Relaxed crystal structures

AgGa5Se4S4 (P-42m), relaxed in r2SCAN:
{"group": "P-42m", "cell": {"a": 5.365, "c": 11.431}, "sites": [["Ag", "1a", 0, 0, 0], ["Ga", "1b", 0.5, 0.5, 0.5], ["Ga", "4m", 0, 0.5, 0.2694], ["Se", "4n", 0.2672, 0.2672, 0.146], ["S", "4n", 0.243, 0.243, 0.606]]}

AgGa5Se4S4 (P-4), relaxed in r2SCAN:
{"group": "P-4", "cell": {"a": 5.544, "c": 10.572}, "sites": [["Ag", "1a", 0, 0, 0], ["Ga", "1b", 0, 0, 0.5], ["Ga", "1c", 0.5, 0.5, 0], ["Ga", "1d", 0.5, 0.5, 0.5], ["Ga", "2g", 0, 0.5, 0.2283], ["S", "4h", 0.2698, 0.2655, 0.1317], ["Se", "4h", 0.764, 0.7405, 0.637]]}
